Relaxed structures from a DFT study of an O vacancy near the interface of amorphous Al2O3 on amorphous InGaZnO4

They can include metastable forms and reference structures, such as a clean host or a free molecule. Learned potentials proposed many of the starting structures, and made any amorphous part.

A periodic cell (Al52Ga20In20O157Zn20, charge +2), relaxed in r2SCAN:
269
Lattice="11 0 0 0 11 0 0 0 25.6374" pbc="T T T"
O 0.327 10.086 0.12
Ga 8.31 3.644 0.225
O 7.661 9.575 0.23
In 2.6 4.028 0.468
Zn 3.614 0.433 0.704
O 5.739 7.257 0.735
Zn 7.519 0.479 0.954
In 9.486 9.051 1.019
O 5.7 3.194 1.146
Ga 5.698 5.33 1.097
In 3.598 7.593 1.097
O 1.367 7.794 1.103
O 9.194 5.017 1.191
O 3.836 5.46 1.248
In 0.049 6.073 1.176
O 8.855 2.389 1.641
Zn 10.805 2.609 1.586
O 3.342 9.822 1.748
Zn 1.421 9.826 1.769
O 1.105 4.042 2.05
O 3.523 1.87 2.189
O 6.198 0.335 2.436
O 0.736 0.967 2.375
O 9.631 7.386 2.434
O 8.9 10.559 2.412
Ga 5.379 1.987 2.475
O 6.474 5.557 2.862
Zn 8.486 5.693 2.924
O 4.329 7.62 3.111
Ga 10.36 0.162 3.35
Ga 2.216 1.504 3.434
O 1.098 6.393 3.405
O 0.348 9.521 3.409
Zn 8.32 2.757 3.473
In 4.091 9.68 3.719
O 6.367 2.708 3.84
Ga 1.535 4.596 3.798
Ga 10.819 7.704 3.797
Zn 5.315 4.448 4.06
In 7.427 10.696 4.105
O 9.236 4.281 4.33
O 3.384 4.856 4.297
Zn 3.007 6.783 4.252
In 6.089 7.264 4.32
O 2.676 0.076 4.504
O 9.705 1.452 4.483
O 1.478 2.794 4.5
O 5.945 9.343 4.571
O 8.035 6.875 4.96
O 2.859 8.495 5.14
Zn 1.283 9.586 5.198
Zn 10.686 3.219 5.324
O 8.958 9.956 5.399
O 4.155 2.206 5.495
O 10.867 7.937 5.581
O 7.024 0.902 5.796
O 6.283 4.276 5.77
O 1.019 4.846 5.809
Ga 5.933 2.407 5.882
In 8.304 5.062 6.043
O 4.997 6.718 6.052
In 2.844 3.763 6.179
Zn 3.095 0.746 6.397
In 9.77 0.544 6.53
In 8.922 8.187 6.591
Zn 0.513 6.458 6.746
O 0.732 10.656 6.69
In 3.876 8.176 6.96
O 10.107 2.587 7.072
O 4.273 10.349 7.197
O 9.608 6.224 7.348
Zn 5.643 5.328 7.408
In 6.538 10.745 7.517
O 2.371 2.197 7.635
O 7.155 8.711 7.611
O 1.777 7.713 7.658
O 4.031 4.313 7.776
O 5.889 2.013 7.896
O 7.602 4.461 7.926
Ga 0.849 9.392 8.026
O 8.506 0.48 8.233
In 8.026 2.558 8.54
O 10.14 8.882 8.473
Ga 4.135 2.613 8.584
In 0.461 2.811 8.752
O 4.31 8.315 9.022
Zn 8.864 5.429 9.064
Ga 4.061 10.18 9.127
O 5.873 6.093 9.208
O 2.1 9.731 9.343
O 0.15 0.86 9.428
In 6.439 8.104 9.513
O 3.864 0.988 9.624
Zn 2.244 7.581 9.603
O 5.98 10.322 9.597
O 9.605 3.659 9.654
O 1.712 3.852 10.033
Ga 9.983 7.912 10.069
Zn 1.88 0.42 10.211
O 8.343 7.004 10.166
In 9.385 0.198 10.284
O 4.524 3.448 10.326
Ga 4.727 5.308 10.373
O 0.46 6.887 10.378
Zn 5.862 1.122 10.522
O 7.765 1.698 10.512
O 3.222 6.42 10.756
O 9.693 9.357 11.213
Ga 2.93 3.032 11.26
In 1.131 5.264 11.6
O 2.176 1.456 11.748
In 9.101 2.956 11.681
O 3.355 9.409 11.81
Ga 4.226 7.56 11.947
O 5.458 5.953 12.017
Zn 7.524 6.36 11.965
O 5.865 8.537 11.993
O 9.996 0.986 12.249
O 5.163 1.213 12.3
O 10.98 3.521 12.342
O 8.173 4.644 12.44
O 2.808 4.266 12.588
Zn 4.903 10.341 12.552
Ga 0.74 1.328 12.852
Ga 9.752 8.988 13.024
O 8.272 7.808 13.21
Ga 2.203 9.132 13.247
Zn 4.365 4.937 13.429
O 0.478 8.28 13.355
O 3.232 7.391 13.466
O 0.398 5.603 13.581
Ga 5.977 2.028 13.677
O 7.847 2.204 13.708
Ga 6.651 8.475 13.775
O 1.369 10.779 13.756
O 5.883 3.837 13.976
Al 10.952 3.98 14.124
Al 7.714 4.127 14.068
O 6.232 10.231 14.116
O 0.477 2.233 14.426
O 9.462 10.053 14.498
Al 0.562 6.982 14.578
In 9.333 1.166 14.842
O 9.33 3.834 14.932
O 7.408 5.648 15.041
O 2.984 9.287 15.051
O 5.681 7.661 15.235
O 4.084 5.729 15.316
Al 3.564 7.558 15.283
O 5.347 1.507 15.381
Al 1.789 10.51 15.488
O 10.149 7.298 15.568
O 2.997 3.385 15.742
O 1.907 6.775 15.654
Al 6.184 10.983 15.712
Al 5.774 5.779 15.841
O 0.644 4.257 15.939
Al 2.411 5.058 16.015
Al 8.602 6.545 16.044
Al 9.758 9.046 15.957
Al 1.3 2.515 16.089
O 7.839 0.367 16.253
O 2.145 0.998 16.275
O 8.136 8.316 16.322
O 0.37 9.753 16.334
Al 4.555 2.813 16.36
O 10.441 1.922 16.65
Al 9.695 3.611 16.748
O 5.681 4.172 16.77
O 5.486 9.806 16.812
Al 6.473 8.28 16.934
O 8.879 5.217 17.223
O 7.997 2.884 17.312
O 3.882 7.717 17.252
O 6.61 6.451 17.387
Al 7.201 4.416 17.654
Al 7.875 1.213 17.811
O 2.448 5.244 17.793
Al 4.127 9.356 17.838
O 2.681 10.223 17.752
O 4.235 1.973 17.868
Al 0.928 9.644 18.035
Al 2.591 1.08 18.112
O 1.501 2.624 18.056
Al 2.667 6.91 18.293
O 10.294 3.585 18.547
O 1.329 8.009 18.522
O 6.44 0.592 18.64
Al 10.834 1.837 18.635
O 10.163 9.158 18.599
Al 1.125 4.353 18.66
O 6.726 8.566 18.714
O 0.815 0.253 18.843
O 9.265 0.891 18.845
O 0.096 5.804 18.922
Al 7.184 6.86 19.168
Al 9.427 5.112 19.264
Al 10.675 7.504 19.285
Al 5.057 1.589 19.411
O 7.426 4.827 19.366
O 8.92 6.897 19.38
O 4.519 9.409 19.634
Al 9.459 10.356 19.683
Al 6.361 10.034 19.774
O 3.318 0.954 19.87
O 3.401 6.795 19.909
O 1.875 4.288 20.336
O 5.881 2.914 20.394
O 5.906 6.477 20.356
O 0.466 1.929 20.529
O 7.969 10.197 20.53
Al 0.974 0.24 20.696
Al 4.783 7.83 20.718
Al 6.106 4.727 20.8
O 5.556 0.446 20.872
Al 3.784 10.571 20.942
O 9.745 4.721 20.985
O 0.123 7.532 21.003
O 2.084 9.881 20.99
Al 2.921 5.543 21.051
O 10.461 10.441 21.105
Al 1.316 3.066 21.485
O 6.117 8.859 21.471
Al 6.481 1.806 21.718
O 4.342 4.656 21.654
Al 0.033 5.817 21.835
Al 1.671 8.182 21.801
O 3.587 8.197 22.035
Al 7.545 9.599 22.127
O 8.151 2.353 22.185
O 1.799 6.295 22.177
O 7.136 4.903 22.329
O 2.717 2.44 22.441
Al 8.802 4.186 22.41
O 0.471 3.989 22.676
Al 10.504 10.11 22.826
O 3.935 10.925 22.773
O 0.943 0.456 22.931
Al 4.109 3.435 22.909
O 9.01 8.99 22.912
O 7.037 0.122 23.066
O 5.569 2.45 23.123
O 9.79 5.98 23.101
Al 2.594 0.889 23.331
O 0.73 8.821 23.272
Al 8.355 1.382 23.676
O 5.003 6.414 23.713
Al 4.177 7.913 23.657
Al 6.58 5.781 23.786
Al 9.259 7.451 23.791
Al 5.387 10.825 23.816
O 9.758 0.374 24.009
O 9.226 3.652 24.155
Al 10.992 3.886 24.332
O 7.583 7.182 24.289
O 5.409 9.12 24.269
O 3.985 3.459 24.684
Al 0.449 0.704 24.793
O 2.86 8.158 24.786
O 2.275 0.791 25.033
Al 5.643 2.598 25.046
Al 1.061 8.436 25.004
O 7.463 1.95 25.124
O 5.148 0.83 25.238
O 6.726 4.652 25.189
O 0.968 5.06 25.212
O 10.292 7.69 25.23
O 0.274 2.41 25.306
Al 6.608 8.3 25.294

A periodic cell (Al52Ga20In20O157Zn20, charge +2), relaxed in r2SCAN:
269
Lattice="11 0 0 0 11 0 0 0 25.6374" pbc="T T T"
Ga 8.298 3.68 0.034
O 7.618 9.325 0.187
O 0.299 10.148 0.306
In 2.603 3.955 0.528
Zn 3.482 0.646 0.636
O 5.763 7.171 0.638
Zn 6.47 10.68 0.739
O 9.292 4.976 1
Ga 5.684 5.273 1.037
In 3.667 7.581 1.051
O 1.469 7.84 1.12
In 9.446 9.127 1.141
O 5.687 3.151 1.154
In 0.123 6.168 1.176
O 3.846 5.445 1.274
O 3.438 9.893 1.55
Zn 10.581 3.023 1.57
O 3.036 2.235 1.663
O 8.508 2.602 1.774
Zn 1.536 9.732 1.86
O 0.402 1.251 2.201
Ga 6.695 2.081 2.181
O 0.878 4.378 2.167
O 6.021 0.337 2.421
O 9.662 7.389 2.477
O 8.816 10.534 2.609
Zn 8.504 5.631 2.739
O 6.503 5.51 2.77
Ga 2.033 1.733 3.087
O 4.423 7.761 3.076
Ga 10.351 0.226 3.315
O 0.363 9.616 3.439
In 4.232 9.95 3.535
O 1.153 6.654 3.577
Zn 8.881 2.803 3.798
Ga 1.354 4.803 3.921
Ga 10.76 7.83 3.919
O 2.637 0.25 3.983
O 7.026 2.144 3.983
Zn 5.145 4.806 3.968
O 9.346 4.577 4.218
Zn 2.982 7.04 4.205
In 7.447 10.905 4.32
O 1.582 2.943 4.363
O 3.304 5.059 4.362
In 6.114 7.453 4.355
O 5.952 9.52 4.604
O 9.984 1.407 4.68
O 7.953 6.997 5.095
O 2.994 8.765 5.098
Zn 1.516 9.984 5.065
O 6.213 4.234 5.484
Ga 5.957 2.4 5.588
O 8.864 10.043 5.628
O 10.762 8.027 5.699
Zn 0.19 2.893 5.752
O 0.978 4.878 5.847
O 4.178 2.129 5.855
In 8.328 5.087 5.949
In 2.918 3.838 6.135
O 5.038 6.749 6.069
O 6.972 1.003 6.182
Zn 0.428 6.487 6.73
In 8.829 8.227 6.713
O 0.869 10.685 6.733
In 9.823 0.487 6.777
Zn 2.941 0.913 6.94
In 3.93 8.264 6.922
O 9.827 2.614 7.139
O 1.639 2.454 7.161
O 4.252 10.374 7.277
Zn 5.664 5.346 7.379
O 9.53 6.234 7.374
O 1.839 7.657 7.61
O 4.089 4.239 7.807
O 7.479 4.44 7.755
O 7.077 8.752 7.809
In 6.481 10.783 7.771
Ga 0.894 9.263 7.923
O 8.498 0.387 8.432
In 8.098 2.565 8.54
O 10.18 8.89 8.483
O 6.053 1.905 8.648
Ga 4.397 2.707 8.752
In 0.336 3.045 8.784
O 3.373 1.151 9.037
Zn 8.629 5.506 9.006
O 4.248 8.3 9.031
Ga 3.925 10.19 9.183
O 5.891 6.055 9.256
O 0.007 1.067 9.407
O 2.023 9.752 9.355
O 9.508 3.837 9.649
Zn 2.295 7.569 9.584
In 6.34 8.1 9.658
O 5.713 10.388 9.829
Zn 1.711 0.546 10.038
O 1.708 3.948 10.033
Ga 9.995 7.93 10.085
O 8.334 7.051 10.201
In 9.435 0.205 10.426
O 0.503 6.953 10.385
O 4.495 3.467 10.477
Ga 4.744 5.311 10.451
Zn 6.107 1.25 10.572
O 7.98 1.73 10.642
O 3.228 6.408 10.795
Ga 2.821 3.072 11.284
O 9.748 9.351 11.281
In 1.173 5.379 11.637
O 2.185 1.413 11.661
In 9.189 3.04 11.701
O 3.406 9.357 11.818
Zn 7.564 6.362 11.992
Ga 4.239 7.535 11.991
O 5.926 8.479 11.955
O 5.464 5.947 12.082
O 5.2 1.218 12.237
O 0.02 3.633 12.294
O 10.088 0.999 12.443
Zn 5.005 10.325 12.393
O 8.139 4.636 12.455
O 2.776 4.272 12.638
Ga 0.879 1.245 12.93
Ga 9.807 8.951 13.091
O 8.315 7.781 13.243
Ga 2.277 9.111 13.285
O 0.539 8.277 13.404
Zn 4.353 4.901 13.462
O 3.245 7.352 13.498
O 0.463 5.633 13.635
Ga 5.952 2.019 13.668
O 7.815 2.188 13.731
Ga 6.691 8.447 13.785
O 1.49 10.747 13.827
O 5.875 3.821 14.005
Al 0.035 3.991 14.101
Al 7.728 4.081 14.077
O 6.248 10.201 14.059
O 0.73 2.346 14.363
Al 0.614 6.996 14.647
O 9.503 10.003 14.563
In 9.323 1.12 14.78
O 9.394 3.793 14.871
O 7.441 5.598 15.053
O 3.081 9.249 15.078
O 5.715 7.62 15.223
O 4.111 5.702 15.344
Al 3.619 7.522 15.31
O 5.322 1.459 15.356
O 10.189 7.277 15.621
Al 1.893 10.453 15.571
O 1.955 6.772 15.719
Al 6.179 10.94 15.662
O 3.033 3.382 15.761
Al 5.805 5.718 15.84
O 0.657 4.253 15.994
Al 2.435 5.042 16.046
Al 8.633 6.514 16.043
Al 9.8 9.018 16.049
Al 1.361 2.503 16.068
O 7.822 0.328 16.212
O 2.202 0.985 16.279
O 8.154 8.277 16.322
O 0.446 9.688 16.343
Al 4.573 2.772 16.366
O 10.487 1.885 16.55
Al 9.761 3.585 16.695
O 5.713 4.118 16.777
O 5.515 9.768 16.789
Al 6.493 8.236 16.922
O 8.039 2.831 17.248
O 8.914 5.173 17.201
O 3.938 7.674 17.266
O 6.635 6.404 17.38
Al 7.255 4.354 17.621
O 2.707 10.168 17.707
Al 7.87 1.168 17.765
O 2.479 5.21 17.819
Al 4.165 9.321 17.822
O 4.245 1.926 17.87
O 1.513 2.589 18.035
Al 2.594 1.041 18.108
Al 0.968 9.585 18.051
Al 2.709 6.876 18.297
O 10.292 3.536 18.527
O 1.351 7.948 18.548
O 10.162 9.089 18.522
O 6.453 0.544 18.643
Al 10.848 1.794 18.602
Al 1.146 4.303 18.649
O 6.748 8.52 18.701
O 0.837 0.212 18.807
O 9.279 0.827 18.763
O 0.113 5.74 18.971
Al 7.206 6.815 19.14
O 7.462 4.736 19.343
Al 9.443 5.058 19.275
Al 10.691 7.447 19.294
Al 5.049 1.504 19.399
O 8.935 6.843 19.367
O 4.548 9.35 19.612
Al 9.454 10.297 19.613
Al 6.372 9.978 19.77
O 3.327 0.868 19.856
O 3.47 6.737 19.896
O 1.915 4.229 20.313
O 5.946 6.407 20.331
O 0.428 1.926 20.434
O 5.885 2.83 20.362
O 7.981 10.161 20.5
Al 0.948 0.21 20.687
Al 6.097 4.646 20.725
Al 4.832 7.771 20.698
O 2.039 9.761 20.842
O 5.554 0.348 20.885
Al 3.725 10.443 20.92
Al 2.965 5.477 21.016
O 0.104 7.483 21.027
O 10.433 10.354 21.032
O 9.707 4.747 21.056
Al 1.317 3.001 21.446
O 6.183 8.775 21.453
O 4.384 4.598 21.646
Al 6.473 1.708 21.665
Al 1.671 8.164 21.765
Al 0.121 5.771 21.856
O 3.627 8.262 21.976
O 8.166 2.17 22.12
O 1.891 6.308 22.119
Al 7.619 9.521 22.096
O 7.124 4.743 22.241
Al 8.717 3.908 22.253
O 2.731 2.411 22.392
O 0.97 0.455 22.534
O 0.554 3.992 22.631
Al 10.592 10.171 22.787
O 3.845 10.883 22.754
Al 4.124 3.353 22.883
O 9.089 8.992 22.933
O 7.077 0.015 23.078
O 5.546 2.283 23.078
Al 2.47 0.866 23.239
O 0.786 8.878 23.292
O 10.264 6.038 23.372
O 5.145 6.522 23.622
Al 4.177 7.939 23.598
Al 8.348 1.257 23.685
Al 6.634 5.696 23.655
Al 5.354 10.815 23.68
Al 9.426 7.465 23.824
O 9.873 0.409 24.028
O 9.184 3.774 23.979
O 7.717 7.042 24.142
Al 10.928 4.219 24.241
O 5.432 9.121 24.226
O 4.051 3.447 24.648
O 2.882 8.138 24.749
O 2.076 0.816 24.917
O 7.469 2.023 25.022
Al 5.668 2.594 25.008
Al 1.096 8.504 25.034
O 6.67 4.611 25.097
Al 6.612 8.077 25.078
O 5.184 0.733 25.218
Al 0.3 0.853 25.174
O 1.099 5.101 25.243
O 0.047 2.612 25.345
O 10.321 7.808 25.333

A periodic cell (Al52Ga20In20O157Zn20, charge +1, net moment 1 μB), relaxed in r2SCAN:
269
Lattice="11 0 0 0 11 0 0 0 25.6374" pbc="T T T"
Ga 8.276 3.655 0.276
O 7.553 9.546 0.289
O 0.247 10.074 0.266
In 2.591 3.958 0.557
Zn 3.639 0.444 0.673
O 5.703 7.213 0.66
Zn 6.839 0.313 0.753
O 9.052 5.2 1.044
Ga 5.693 5.315 1.071
In 10.978 6.114 1.137
In 3.577 7.556 1.091
O 1.352 7.751 1.096
In 9.388 9.112 1.124
O 5.814 3.231 1.173
O 3.833 5.431 1.301
O 3.267 9.767 1.61
O 8.937 2.556 1.677
Zn 10.816 2.813 1.663
O 3.283 2.185 1.825
Zn 1.4 9.668 1.859
O 0.942 4.339 2.128
O 5.466 0.354 2.179
O 0.635 1.075 2.297
O 9.652 7.456 2.51
Ga 5.249 2.168 2.552
O 8.819 10.586 2.597
O 6.439 5.58 2.844
Zn 8.465 5.693 2.876
O 4.378 7.718 3.09
Ga 2.177 1.643 3.221
Ga 10.356 0.244 3.354
Zn 8.53 2.754 3.55
O 0.372 9.626 3.522
In 4.291 9.89 3.481
O 1.142 6.63 3.588
O 6.735 1.957 3.848
Zn 5.103 4.587 3.936
Ga 1.388 4.785 3.903
Ga 10.775 7.83 3.946
O 2.859 0.285 4.228
O 9.229 4.411 4.218
Zn 2.98 7.014 4.255
In 6.117 7.357 4.299
O 1.596 2.921 4.371
O 3.279 5.051 4.431
O 6.082 9.457 4.44
In 7.52 10.909 4.369
O 9.858 1.446 4.644
O 7.986 6.928 5.064
O 3.027 8.724 5.138
Zn 1.592 9.965 5.076
O 6.23 4.173 5.492
Ga 5.933 2.352 5.601
Zn 0.043 2.924 5.646
O 10.768 8.003 5.732
O 8.917 10.027 5.672
O 0.884 4.85 5.811
In 8.317 5.013 5.967
O 5.091 6.754 6.077
O 7.003 0.995 6.193
In 2.831 3.864 6.207
O 4.229 2.184 6.311
Zn 0.405 6.454 6.747
In 8.813 8.186 6.706
O 0.908 10.672 6.745
In 9.839 0.491 6.816
Zn 2.818 0.843 6.955
In 3.969 8.237 6.95
O 1.54 2.448 7.128
O 9.774 2.61 7.142
O 4.277 10.345 7.294
Zn 5.65 5.344 7.373
O 9.507 6.201 7.386
O 1.843 7.606 7.619
O 7.444 4.429 7.785
O 7.072 8.755 7.818
In 6.473 10.789 7.804
O 4.001 4.369 7.864
Ga 0.892 9.21 7.902
O 8.487 0.372 8.461
Ga 4.381 2.68 8.536
O 10.18 8.864 8.479
O 6.052 1.888 8.633
In 8.082 2.558 8.553
In 0.299 3.05 8.762
O 3.339 1.144 9.01
Zn 8.583 5.509 9.021
O 4.247 8.293 9.064
Ga 3.915 10.189 9.193
O 5.906 6.058 9.262
O 2.009 9.731 9.341
O 10.966 1.065 9.393
Zn 2.29 7.558 9.592
O 9.489 3.842 9.655
In 6.34 8.098 9.666
O 5.684 10.41 9.886
Zn 1.675 0.531 9.999
O 1.686 3.932 10.011
Ga 10 7.931 10.095
O 8.332 7.063 10.215
O 4.515 3.412 10.362
Ga 4.731 5.268 10.405
O 0.503 6.951 10.407
In 9.406 0.216 10.452
Zn 6.029 1.366 10.562
O 7.949 1.745 10.669
O 3.224 6.381 10.79
Ga 2.861 3.035 11.191
O 9.759 9.36 11.291
O 2.169 1.405 11.616
In 1.207 5.354 11.623
In 9.18 3.06 11.701
O 3.428 9.345 11.803
Zn 7.54 6.373 11.993
Ga 4.244 7.509 11.984
O 5.941 8.454 11.97
O 5.452 5.919 12.053
O 5.193 1.233 12.259
O 0.005 3.66 12.302
Zn 5.059 10.323 12.309
O 10.097 1.018 12.467
O 8.139 4.656 12.465
O 2.826 4.22 12.57
Ga 0.901 1.274 12.922
Ga 9.825 8.95 13.102
O 8.328 7.787 13.255
Ga 2.307 9.131 13.278
O 0.564 8.295 13.411
Zn 4.355 4.881 13.455
O 3.26 7.366 13.505
O 0.56 5.635 13.648
Ga 5.968 2.028 13.68
O 7.831 2.21 13.751
Ga 6.708 8.467 13.794
O 1.52 10.774 13.819
O 5.888 3.83 14.02
Al 0.059 4.012 14.102
Al 7.742 4.1 14.089
O 6.28 10.224 14.053
O 0.783 2.383 14.354
Al 0.653 7.013 14.649
O 9.53 10.006 14.574
In 9.345 1.122 14.772
O 9.418 3.835 14.873
O 7.456 5.62 15.061
O 3.104 9.272 15.079
O 5.731 7.642 15.231
O 4.128 5.721 15.34
Al 3.641 7.545 15.315
O 5.344 1.475 15.372
O 10.217 7.292 15.617
Al 1.922 10.486 15.56
O 1.979 6.801 15.745
Al 6.206 10.957 15.663
O 3.059 3.408 15.771
Al 5.821 5.746 15.846
O 0.681 4.274 16.011
Al 8.657 6.534 16.04
Al 1.385 2.526 16.07
Al 2.459 5.067 16.062
Al 9.833 9.034 16.07
O 7.85 0.349 16.213
O 2.232 1.012 16.287
O 8.181 8.292 16.331
O 0.483 9.718 16.342
Al 4.6 2.797 16.374
O 10.509 1.904 16.529
Al 9.784 3.604 16.692
O 5.733 4.147 16.781
O 5.539 9.787 16.79
Al 6.519 8.259 16.934
O 8.929 5.196 17.206
O 8.059 2.863 17.256
O 3.958 7.701 17.283
O 6.644 6.435 17.387
Al 7.266 4.385 17.636
O 2.745 10.211 17.727
Al 7.9 1.197 17.763
O 2.514 5.232 17.837
Al 4.194 9.347 17.837
O 4.281 1.974 17.889
O 1.538 2.614 18.047
Al 1.005 9.631 18.049
Al 2.635 1.083 18.122
Al 2.723 6.906 18.312
O 10.324 3.558 18.511
O 10.179 9.13 18.497
O 6.478 0.583 18.628
Al 10.88 1.821 18.626
Al 1.156 4.338 18.648
O 1.375 7.996 18.55
O 6.759 8.553 18.711
O 0.862 0.238 18.829
O 9.31 0.859 18.764
O 0.125 5.789 18.888
Al 9.463 5.096 19.23
Al 7.216 6.841 19.156
O 7.471 4.804 19.347
O 8.953 6.887 19.35
Al 10.707 7.483 19.265
Al 5.105 1.575 19.427
O 4.564 9.393 19.63
Al 9.482 10.328 19.613
Al 6.391 10.028 19.769
O 3.349 0.941 19.871
O 3.445 6.785 19.933
O 1.874 4.282 20.346
O 5.941 2.891 20.399
O 5.951 6.46 20.356
O 0.455 1.94 20.46
O 8.005 10.194 20.492
Al 0.981 0.235 20.719
Al 4.832 7.815 20.739
Al 6.143 4.699 20.787
O 5.595 0.429 20.867
O 2.086 9.81 20.875
Al 3.772 10.527 20.912
O 9.778 4.746 20.964
O 0.125 7.52 20.999
O 10.462 10.382 21.04
Al 2.94 5.523 21.054
Al 1.297 3.041 21.475
O 6.171 8.857 21.479
O 4.368 4.638 21.642
Al 6.548 1.774 21.739
Al 0.049 5.82 21.838
Al 1.683 8.193 21.774
O 3.607 8.237 22.02
Al 7.598 9.641 22.111
O 8.216 2.37 22.168
O 1.817 6.299 22.172
O 7.186 4.9 22.302
Al 8.855 4.187 22.391
O 2.71 2.472 22.462
O 1 0.47 22.604
O 0.436 3.962 22.669
O 3.913 10.94 22.719
Al 10.565 10.181 22.793
Al 4.122 3.433 22.916
O 9.049 9.048 22.939
O 7.075 0.165 23.032
O 5.601 2.471 23.099
O 9.805 5.97 23.127
Al 2.539 0.876 23.267
O 0.757 8.874 23.281
O 5.029 6.454 23.632
Al 4.157 7.928 23.647
Al 8.511 1.567 23.746
Al 6.587 5.783 23.731
Al 5.393 10.845 23.702
Al 9.272 7.477 23.79
O 9.905 0.47 24.026
O 9.256 3.516 24.159
O 7.584 7.19 24.242
O 5.387 9.153 24.246
Al 0.032 3.865 24.348
O 4.011 3.481 24.692
O 2.832 8.107 24.77
O 2.21 0.625 24.95
Al 5.686 2.68 25.009
Al 1.04 8.441 25.018
Al 0.423 0.706 25.088
O 5.175 0.847 25.145
O 6.681 4.607 25.098
O 7.465 1.949 25.158
O 0.988 5.046 25.222
Al 6.568 8.266 25.236
O 10.252 7.753 25.252
O 0.388 2.454 25.398
